Relaxed structures: amorphous Hf75Zr19Al6 oxynitride with 50% N

A learned potential made each cell by melting and quenching, and DFT then relaxed it at 0 K.

A cell of the glass, with its volume free (Al2Hf29N30O30Zr7), relaxed in r2SCAN+rVV10:
98
Lattice="10.8534 0 0 0 10.8534 0 0 0 10.8534" pbc="T T T"
Hf 0.606 0.144 0.23
O 0.803 4.02 0.273
Hf 3.612 0.678 0.455
O 8.159 4.838 0.537
O 9.596 10.238 0.479
N 4.598 7.519 0.614
O 7.464 7.625 0.67
Zr 0.358 5.999 0.764
Hf 5.811 9.165 0.81
N 5.373 4.845 0.96
N 1.976 7.078 1.114
N 2.156 10.011 1.394
N 6.832 2.265 1.568
N 10.725 1.736 1.846
Hf 8.775 3.062 1.927
Zr 8.783 8.888 1.908
O 4.93 10.783 1.86
O 10.344 7.429 2.016
N 3.128 1.863 2.066
Hf 1.399 3.058 2.142
Zr 7.012 5.98 2.054
Hf 4.639 3.28 2.157
Hf 3.76 6.406 2.259
N 0.229 4.947 2.685
N 7.168 9.85 2.664
Hf 1.195 8.343 2.788
N 3.144 4.496 2.864
N 8.095 4.649 3.177
Hf 6.732 0.97 3.349
O 5.512 6.839 3.262
N 8.104 7.38 3.3
O 10.2 9.949 3.254
Hf 3.339 10.775 3.359
Hf 9.652 6.125 3.748
O 5.484 2.724 3.822
N 2.565 7.063 3.789
Hf 10.445 1.247 3.948
N 8.54 2.066 3.861
O 1.867 9.659 4.24
N 1.099 2.753 4.338
Zr 1.66 5.069 4.269
Hf 6.538 8.364 4.257
N 4.858 9.639 4.252
N 0.075 7.524 4.552
Al 8.136 3.74 4.8
N 3.539 1.121 5.031
Hf 10.07 9.311 5.246
O 6.285 0.956 5.425
O 9.531 4.813 5.482
O 8.1 9.147 5.556
Al 2.183 2.124 5.739
Zr 1.926 7.869 5.7
N 10.462 0.409 5.814
Hf 5.168 2.635 5.817
N 6.757 3.938 6.015
Hf 4.68 10.548 6.013
N 1.501 5.837 6.211
O 6.329 7.402 6.179
O 3.266 3.411 6.6
O 3.442 8.942 6.697
N 0.504 8.866 6.898
Hf 6.512 5.572 7.138
O 1.928 1.296 7.338
Hf 10.403 5.35 7.297
N 4.567 5.898 7.42
Hf 7.71 8.641 7.469
Hf 0.397 0.026 7.644
O 4.707 1.449 7.611
N 5.927 9.719 7.568
N 8.864 6.809 7.765
Hf 4.73 7.956 7.843
Hf 2.569 5.397 7.965
O 0.977 3.79 8.124
N 9.171 9.747 8.37
Hf 3.159 2.467 8.655
O 0.805 6.373 8.679
Hf 10.661 8.189 8.768
O 9.38 4.492 8.873
O 6.475 7.331 8.939
Hf 5.673 0.238 9.029
O 7.212 1.609 9.053
O 3.292 7.173 9.125
O 6.545 4.803 9.17
N 10.558 1.125 9.304
N 3.467 4.297 9.49
Hf 10.647 3.126 9.655
N 1.106 9.482 9.669
Hf 8.699 0.356 9.755
Zr 8.179 6.236 9.768
Hf 4.8 5.755 10.019
N 4.32 9.911 10.108
O 2.101 1.52 10.202
O 4.818 1.936 10.211
O 9.876 7.085 10.408
O 6.987 10.171 10.37
Zr 6.837 3.086 10.494
O 8.858 2.516 10.727
Hf 2.758 8.546 10.663

A cell of the glass, with its volume free (Al2Hf28N30O30Zr8), relaxed in r2SCAN+rVV10:
98
Lattice="10.7913 0 0 0 10.7913 0 0 0 10.7913" pbc="T T T"
O 0.969 4.672 0.074
N 9.88 2.281 0.235
O 1.964 10.212 0.183
Hf 6.566 6.35 0.256
N 10.497 7.121 0.658
N 5.306 8.328 0.716
N 7.521 10.756 0.697
N 2.36 7.132 0.816
O 7.915 7.789 0.802
Hf 6.099 1.447 1.063
Zr 0.77 1.093 1.236
Zr 0.916 8.727 1.347
Al 3.499 3.15 1.404
O 4.987 5.635 1.397
N 7.693 5.112 1.503
Hf 6.804 9.305 1.84
Zr 9.196 3.429 1.935
O 5.129 3.046 2.084
Zr 1.21 5.719 2.089
Hf 4.007 7.373 2.095
O 10.557 10.367 2.112
N 2.656 1.556 2.166
Hf 9.138 6.739 2.291
O 2.413 4.096 2.409
O 7.546 2.318 2.483
N 10.223 5.018 2.709
N 2.989 9.191 2.674
N 5.746 0.14 2.823
O 0.026 2.271 2.8
Hf 6.096 4.788 2.845
N 0.195 7.849 3.205
Hf 3.71 0.206 3.343
N 8.065 8.438 3.314
O 2.643 6.527 3.427
N 5.301 6.802 3.802
Hf 1.718 2.744 3.901
Hf 9.838 9.622 3.947
O 7.631 5.517 4.136
Hf 7.174 1.239 4.209
Hf 1.972 8.473 4.336
N 0.858 10.17 4.672
O 5.335 4.158 4.795
Zr 7.015 7.449 4.838
N 3.005 1.418 4.956
O 8.138 2.874 4.977
N 8.752 0.322 5.128
Hf 3.744 5.895 5.051
N 2.676 4.126 5.208
O 5.724 1.314 5.571
O 0.528 2.529 5.75
O 9.382 8.501 5.767
N 3.391 9.532 5.799
Hf 7.144 4.464 5.881
N 1.998 6.963 5.858
Hf 4.172 2.788 6.012
Hf 1.678 0.282 6.203
N 6.502 9.079 6.184
N 10.374 5.391 6.341
Hf 9.409 1.963 6.467
Hf 0.043 7.335 6.55
N 7.544 6.294 6.719
Hf 1.273 4.288 6.794
Hf 4.975 10.325 6.819
N 4.47 6.435 6.94
Hf 8.272 9.807 6.922
O 1.105 9.089 7.232
O 5.613 3.856 7.35
N 8.242 3.52 7.43
Hf 3.044 8.016 7.371
O 0.028 0.627 7.513
N 3.003 3.182 7.724
N 8.162 0.876 7.978
O 5.024 1.335 7.974
Hf 9.172 5.275 8.009
Zr 6.374 7.462 8.029
O 2.709 0.195 8.179
Hf 6.788 2.339 8.312
O 2.236 5.694 8.345
Hf 4.136 4.962 8.387
N 4.729 8.999 8.405
O 10.752 3.832 8.453
N 10.449 7.041 8.598
N 7.805 8.857 8.641
Zr 0.978 10.15 8.998
Hf 3.378 1.841 9.235
O 2.27 8.328 9.291
O 5.349 6.116 9.452
O 7.92 6.236 9.454
Hf 1.219 6.492 9.929
Hf 9.155 8.03 9.913
Al 0.356 3.226 10.029
Hf 8.752 0.665 10.088
O 1.47 1.823 10.056
O 7.052 2.316 10.242
N 10.13 9.912 10.198
Zr 3.967 9.391 10.3
O 3.828 3.422 10.449
O 4.562 0.592 10.654

A cell of the glass, with its volume free (Al3Hf29N31O30Zr7), relaxed in r2SCAN+rVV10:
100
Lattice="10.7453 0 0 0 10.7453 0 0 0 10.7453" pbc="T T T"
Hf 7.032 0.653 0.024
O 5.249 10.467 0.235
Hf 3.288 5.314 0.31
O 1.438 0.954 0.438
O 9.532 1.781 0.386
N 9.736 4.721 0.565
N 0.024 8.962 0.555
N 6.594 2.599 0.732
N 1.755 6.654 1.147
O 4.857 6.57 1.226
O 2.894 9.467 1.325
O 8.343 10.338 1.392
O 3.754 1.453 1.503
Hf 7.822 4.238 1.512
Al 0.224 5.66 1.602
Zr 8.877 8.222 1.699
Hf 2.013 2.687 1.758
O 3.579 4.101 1.972
Hf 1.239 8.515 2.249
Hf 4.514 10.258 2.298
Hf 5.195 2.797 2.392
N 7.856 6.36 2.351
O 6.095 4.576 2.48
Zr 9.444 0.927 2.552
N 1.016 4.399 2.705
O 5.731 8.725 2.747
O 0.536 1.779 2.842
N 10.402 7.074 2.769
O 6.053 0.759 2.929
N 8.648 2.937 3.081
Hf 5.946 6.531 3.147
O 0.175 10.057 3.296
Hf 2.467 5.823 3.461
N 2.574 7.919 3.929
O 2.838 2.435 4.022
Hf 10.354 3.688 4.006
N 8.303 8.537 4.006
O 4.319 5.593 4.148
N 3.597 10.624 4.138
N 8.514 0.404 4.273
Hf 8.881 6.601 4.3
Hf 6.765 9.898 4.28
Hf 1.522 0.674 4.453
N 5.594 3.001 4.508
Zr 7.46 2.162 4.779
Al 3.849 8.97 4.898
N 6.892 6.015 5.098
N 0.387 2.341 5.302
N 1.56 5.564 5.276
O 5.515 8.561 5.282
Hf 9.554 9.667 5.436
Zr 4.394 1.541 5.467
N 9.49 4.779 5.621
Hf 1.453 7.881 5.694
Hf 2.078 3.606 5.754
Hf 5.217 4.705 5.816
O 10.203 7.553 5.788
N 0.852 9.913 5.833
N 6.219 0.617 5.85
O 2.452 1.174 6.33
O 8.134 2.611 6.632
O 3.171 9.016 6.554
N 3.871 3.348 6.709
Zr 6.657 7.39 6.716
O 9.461 0.52 6.81
O 4.642 6.443 6.805
N 7.918 9.158 6.855
Al 8.149 4.622 7
Hf 10.186 2.45 7.117
Zr 0.044 5.695 7.207
Hf 7.584 0.436 7.513
O 6.451 4.327 7.482
O 1.756 7.107 7.537
N 1.155 3.907 7.597
N 8.262 6.47 7.702
Hf 1.634 10.64 7.68
Hf 3.726 7.684 8.02
N 9.393 4.033 8.482
Hf 8.975 8.452 8.633
O 0.13 9.402 8.628
N 0.433 1.438 8.702
Hf 2.784 3.101 8.679
O 5.656 7.876 8.723
O 3.257 1.156 8.837
O 6.539 1.549 8.95
N 10.494 6.818 9.083
O 2.622 9.399 9.184
Hf 6.112 3.547 9.42
N 8.39 10.42 9.374
N 4.256 4.15 9.606
Hf 8.861 5.701 9.691
O 3.125 6.821 9.69
Hf 1.238 7.833 9.932
Hf 10.612 3.177 10.058
Zr 10.302 0.037 10.209
N 6.951 5.165 10.365
Hf 6.185 7.023 10.495
N 8.098 7.716 10.484
Hf 3.176 0.157 10.554
N 1.777 3.716 10.625

A cell of the glass, with its volume free (Al2Hf29N30O30Zr7), relaxed in r2SCAN+rVV10:
98
Lattice="10.7953 0 0 0 10.7953 0 0 0 10.7953" pbc="T T T"
N 7.597 3.729 0.031
N 9.255 5.972 0.112
O 7.585 8.222 0.248
N 8.985 0.6 0.529
Hf 7.216 1.591 0.461
Zr 0.695 6.7 0.535
Hf 9.71 4.059 0.615
O 4.597 2.727 0.748
O 2.946 6.083 0.797
Zr 2.667 3.922 0.855
N 10.098 8.371 1.122
Hf 5.891 8.899 1.099
Hf 5.93 4.288 1.226
N 0.822 4.731 1.301
Hf 2.673 9.567 1.296
N 6.288 0.01 1.418
Hf 8.485 6.973 1.878
O 4.135 8.207 1.945
Hf 10.044 0.93 2.15
O 1.614 7.871 2.273
N 1.099 10.664 2.343
N 6.744 2.65 2.439
N 9.727 2.867 2.447
O 4.088 4.683 2.428
O 2.104 2.837 2.462
N 6.969 5.542 2.521
O 3.814 10.761 2.632
O 6.815 8.155 2.837
N 9.683 5.475 2.94
Hf 3.203 6.612 2.904
Hf 10.774 8.962 2.954
Hf 5.573 1.03 3.061
Hf 0.568 3.938 3.345
Hf 8.139 3.969 3.423
Hf 2.399 1.146 3.532
O 9.272 10.514 3.514
O 9.113 7.911 3.659
O 4.139 2.165 4.1
O 1.655 5.668 4.069
Hf 4.59 4.094 4.418
Hf 6.445 6.506 4.398
Hf 7.711 9.431 4.47
N 4.406 6.16 4.553
N 6.193 0.088 4.776
N 1.184 2.312 4.766
Hf 10.162 6.371 4.763
O 0.476 8.251 4.801
N 6.505 4.28 5.024
O 3.098 8.293 4.994
N 9.57 3.921 5.142
O 6.121 8.265 5.307
N 2.92 0.183 5.454
N 8.239 6.284 5.627
Hf 4.692 9.667 5.558
Hf 1.544 9.53 5.93
Zr 10.382 2.229 6.003
O 3.407 4.091 6.137
Zr 2.621 6.542 6.102
N 8.575 9.105 6.256
O 0.151 0.157 6.39
Hf 2.701 1.985 6.541
Hf 8.016 4.403 6.493
N 0.602 6.129 6.559
N 8.366 1.534 7.005
O 4.731 2.229 7.36
N 0.9 2.891 7.447
Hf 8.829 7.372 7.398
N 2.236 8.502 7.507
Zr 9.312 10.483 7.53
Zr 6.421 0.953 7.582
N 5.165 9.948 7.55
Zr 4.658 4.322 7.838
O 3.89 6.214 7.807
O 6.607 4.365 8.066
N 9.049 5.303 8.121
Hf 0.257 4.877 8.187
N 2.625 0.884 8.365
O 7.118 7.309 8.411
N 10.033 8.46 8.702
Al 6.253 8.843 8.671
Al 1.015 7.94 8.786
Hf 3.366 9.709 8.892
O 7.579 10.091 8.87
Hf 0.829 1.712 9.198
O 10.438 0.145 9.274
O 3.56 3.856 9.41
N 1.335 6.178 9.386
O 6.036 1.458 9.532
Hf 7.584 5.508 9.639
Hf 3.982 1.779 9.836
O 10.564 3.384 9.759
Hf 3.693 6.771 9.854
N 4.912 8.465 9.888
N 2.121 8.534 10.282
O 5.506 5.649 10.401
Hf 9.193 9.448 10.421
O 2.05 2.173 10.706
O 3.651 10.761 10.712

A cell of the glass, with its volume free (Al3Hf30N31O32Zr7), relaxed in r2SCAN+rVV10:
103
Lattice="10.9225 0 0 0 10.9225 0 0 0 10.9225" pbc="T T T"
O 6.508 0.927 0.009
O 4.462 3.21 0.01
Hf 7.65 5.286 0.1
O 9.232 9.794 0.085
O 4.151 0.144 0.352
N 9.986 2.115 0.364
O 5.884 5.943 0.351
O 8.348 7.114 0.624
Hf 8.017 2.252 0.69
O 0.098 7.921 0.736
N 0.895 10.788 0.781
N 1.82 2.615 0.949
O 6.644 9.353 0.861
N 10.831 5.008 0.995
Zr 1.242 6.516 1.551
O 3.814 5.008 1.699
Zr 5.657 0.039 1.786
N 7.84 3.925 1.78
Hf 3.458 3.015 1.936
Hf 10.592 9.564 1.858
Hf 0.437 1.69 2.115
Hf 7.301 7.92 2.249
O 7.426 1.115 2.387
O 2.941 7.244 2.463
Hf 9.692 4.752 2.739
N 4.83 1.704 2.91
O 8.846 9.012 2.961
O 10.069 0.297 3.101
N 8.595 6.509 3.263
Hf 6.67 2.829 3.543
O 2.579 4.113 3.51
N 0.782 8.921 3.472
O 6.465 9.845 3.508
N 10.597 3.055 3.606
Hf 4.104 5.794 3.631
O 0.359 6.139 3.585
Al 2.542 8.487 3.646
O 3.711 9.886 3.611
N 1.858 1.269 3.699
N 5.874 7.183 3.657
O 5.717 4.561 3.782
Hf 8.247 10.684 4.171
O 8.217 4.134 4.437
Hf 9.967 7.65 4.48
Hf 3.771 0.868 4.613
Hf 7.236 5.887 4.695
O 7.87 1.695 4.809
Hf 1.504 3.089 4.822
Zr 5.106 8.763 4.812
Zr 0.653 10.702 4.763
N 3.319 7.401 4.975
O 9.791 9.65 5.272
O 5.42 2.361 5.372
Hf 9.553 2.937 5.474
Hf 1.616 6.024 5.639
N 3.613 4.862 5.726
N 0.159 4.426 6.04
N 8.529 6.981 6.039
O 4.89 10.747 6.005
N 10.647 1.245 6.223
N 2.793 2.092 6.156
N 0.248 7.396 6.187
N 1.951 10.167 6.243
N 7.621 10.53 6.216
Al 4.193 3.247 6.407
O 6.291 5.579 6.571
Hf 6.674 1.349 6.684
N 5.394 8.144 6.724
Hf 4.269 6.379 6.977
N 8.007 3.11 7.109
Hf 9.347 10.352 7.251
Zr 10.013 5.925 7.43
Hf 1.58 0.955 7.525
N 2.338 6.516 7.556
Hf 7.279 7.608 7.64
Hf 1.45 8.548 7.605
O 5.197 2.871 7.917
Hf 4.677 9.759 7.898
Hf 6.699 4.435 8.194
O 6.027 0.399 8.491
N 8.674 8.864 8.541
Zr 9.209 2.69 8.71
N 0.627 10.175 8.719
N 3.253 0.711 8.836
O 4.922 5.483 8.755
N 8.756 0.642 8.89
O 10.326 4.376 8.925
N 8.038 6.089 8.89
N 0.129 7.036 8.916
N 3.132 8.85 8.884
O 0.44 1.96 9.032
O 6.097 8.843 9.07
Al 1.71 6.137 9.208
O 2.228 4.468 9.618
Hf 4.83 1.626 9.718
N 7.557 3.431 9.891
Hf 7.365 10.135 9.883
Hf 10.504 0.333 10.145
Hf 9.584 7.795 10.068
Zr 2.538 10.259 10.214
Hf 0.642 3.586 10.524
Hf 4.081 5.248 10.635
O 2.507 6.615 10.761

A cell of the glass, with its volume free (Al2Hf28N30O30Zr8), relaxed in r2SCAN+rVV10:
98
Lattice="10.7972 0 0 0 10.7972 0 0 0 10.7972" pbc="T T T"
N 5.642 6.639 0.108
N 5.774 9.362 0.214
O 0.486 9.828 0.332
Hf 9.844 3.693 0.539
O 5.214 1.766 0.839
Hf 3.454 3.102 0.851
O 3.018 9.662 0.867
N 8.297 0.369 0.955
Hf 6.401 4.902 1.039
N 7.894 3.234 1.102
Hf 1.743 6.059 1.221
Hf 4.389 8.007 1.203
Hf 1.437 0.573 1.305
N 10.772 2.095 1.503
Hf 7.368 9.423 1.637
N 10.732 5.003 1.744
O 7.638 6.188 2.111
O 0.651 7.679 2.057
Hf 9.633 6.696 2.236
N 2.574 4.421 2.313
O 2.589 1.837 2.496
Zr 8.642 1.839 2.508
N 3.109 7.197 2.776
N 5.545 4.783 2.934
O 5.738 7.95 2.856
O 8.821 8.585 2.919
O 6.337 10.462 2.853
Hf 0.933 3.264 3.075
O 1.076 10.599 3.215
Al 6.423 6.423 3.563
Zr 1.688 8.688 3.619
N 3.526 9.798 3.814
Hf 3.406 5.446 3.863
N 7.227 1.82 3.963
N 9.773 3.116 4.097
N 9.773 6.354 4.146
Al 4.382 8.219 4.234
Zr 2.754 0.77 4.431
Hf 5.755 3.273 4.437
Hf 6.083 0.019 4.739
O 4.646 1.532 4.732
O 4.958 6.602 4.838
O 1.711 2.578 4.888
Hf 9.017 8.128 4.869
O 7.373 6.911 5.044
N 1.489 5.245 5.055
O 4.094 4.096 5.243
Hf 10.231 4.85 5.344
O 7.898 9.767 5.258
O 0.209 8.721 5.378
O 2.816 7.929 5.464
Hf 8.41 2.218 5.592
O 5.22 9.06 5.749
N 6.788 3.582 6.187
Hf 2.497 3.786 6.438
N 2.358 0.157 6.545
N 9.681 0.782 6.526
Hf 1.444 6.835 6.537
N 6.743 0.851 6.606
Hf 6.018 7.215 6.672
O 9.269 3.637 6.816
Hf 0.386 10.221 6.992
N 10.332 6.162 7.18
Zr 3.566 9.252 7.159
Hf 8.081 10.272 7.271
Hf 5.788 2.309 7.639
O 3.808 2.65 7.615
N 2.542 5.575 7.744
N 7.511 8.218 7.69
N 1.155 3.065 7.834
O 1.707 8.497 7.83
O 5.944 5.595 7.906
Hf 7.826 4.609 8.091
Hf 10.141 2.196 8.178
N 4.73 7.846 8.299
N 9.852 9.279 8.286
Zr 2.333 1.351 8.511
Hf 9.534 7.315 8.762
N 0.455 0.597 8.87
Hf 0.877 4.94 8.977
O 3.274 10.186 9.028
O 8.422 0.847 9.057
N 6.972 3.188 9.093
O 5.6 0.881 9.192
Zr 4.198 5.942 9.294
N 9.842 3.929 9.358
O 8.02 6.143 9.488
Hf 6.588 7.93 9.646
N 0.389 6.865 9.97
Zr 1.728 8.566 9.978
Zr 9.603 10.327 10.123
Hf 7.027 1.701 10.52
O 2.07 4.444 10.513
N 2.679 1.511 10.617
O 8.436 8.583 10.589
Hf 4.379 0.109 10.652
O 4.758 4.278 10.658
N 3.012 7.123 10.655
